Relaxed crystal structures

SrMn3O4 (P21/m), relaxed in r2SCAN+U:
{"group": "P2_1/m", "cell": {"a": 5.671, "b": 7.327, "c": 5.89, "beta": 96.01}, "sites": [["Sr", "2e", 0.7054, 0.25, 0.3174], ["Mn", "2e", 0.3066, 0.25, 0.6894], ["Mn", "4f", 0.1899, 0.0009, 0.1793], ["O", "4f", 0.1747, 0.028, 0.8336], ["O", "2e", 0.2603, 0.25, 0.3338], ["O", "2e", 0.6742, 0.25, 0.7315]]}

SrMn3O4 (Pmn21), relaxed in r2SCAN+U:
{"group": "Pmn2_1", "cell": {"a": 7.183, "b": 5.996, "c": 5.527}, "sites": [["Sr", "2a", 0, 0.8288, 0.005], ["Mn", "2a", 0, 0.1922, 0.5181], ["Mn", "4b", 0.2523, 0.3302, 0.0106], ["O", "4b", 0.2227, 0.3538, 0.3778], ["O", "2a", 0, 0.214, 0.8876], ["O", "2a", 0, 0.8477, 0.4594]]}

MnO (P63mc), relaxed in PBE0:
{"group": "P6_3mc", "cell": {"a": 3.356, "c": 5.408}, "sites": [["Mn", "2b", "1/3", "2/3", 0], ["O", "2b", "1/3", "2/3", 0.3788]]}

SrMn4O5 (C2), relaxed in r2SCAN+U:
{"group": "C2", "cell": {"a": 10.345, "b": 5.05, "c": 11.055, "beta": 84.79}, "sites": [["Sr", "4c", 0.1138, 0.5, 0.1962], ["Mn", "2a", 0, -0.0068, 0], ["Mn", "4c", 0.3075, -0.0028, 0.1031], ["Mn", "4c", 0.4055, 0.4989, 0.3111], ["Mn", "4c", 0.2066, -0.0068, 0.4088], ["Mn", "2b", 0.5, -0.0169, 0.5], ["O", "4c", 0.1617, 0.2079, 0.028], ["O", "4c", 0.4367, 0.2784, 0.1513], ["O", "4c", 0.2779, 0.7836, 0.2611], ["O", "4c", 0.5565, 0.7199, 0.3636], ["O", "4c", 0.3557, 0.2374, 0.4515]]}

SrMn3O4 (Pmmm), relaxed in r2SCAN+U:
{"group": "Pmmm", "cell": {"a": 4.323, "b": 7.071, "c": 3.28}, "sites": [["Sr", "1d", 0.5, 0, 0.5], ["Mn", "2m", 0, 0.2881, 0], ["Mn", "1h", 0.5, 0.5, 0.5], ["O", "1a", 0, 0, 0], ["O", "2o", 0.5, 0.2879, 0], ["O", "1g", 0, 0.5, 0.5]]}

SrMn3O4 (R-3m), relaxed in r2SCAN+U:
{"group": "R-3m", "cell": {"a": 3.288, "c": 31.507}, "sites": [["Sr", "3a", 0, 0, 0], ["Mn", "3b", 0, 0, 0.5], ["Mn", "6c", 0, 0, 0.2442], ["O", "6c", 0, 0, 0.1279], ["O", "6c", 0, 0, 0.3832]]}
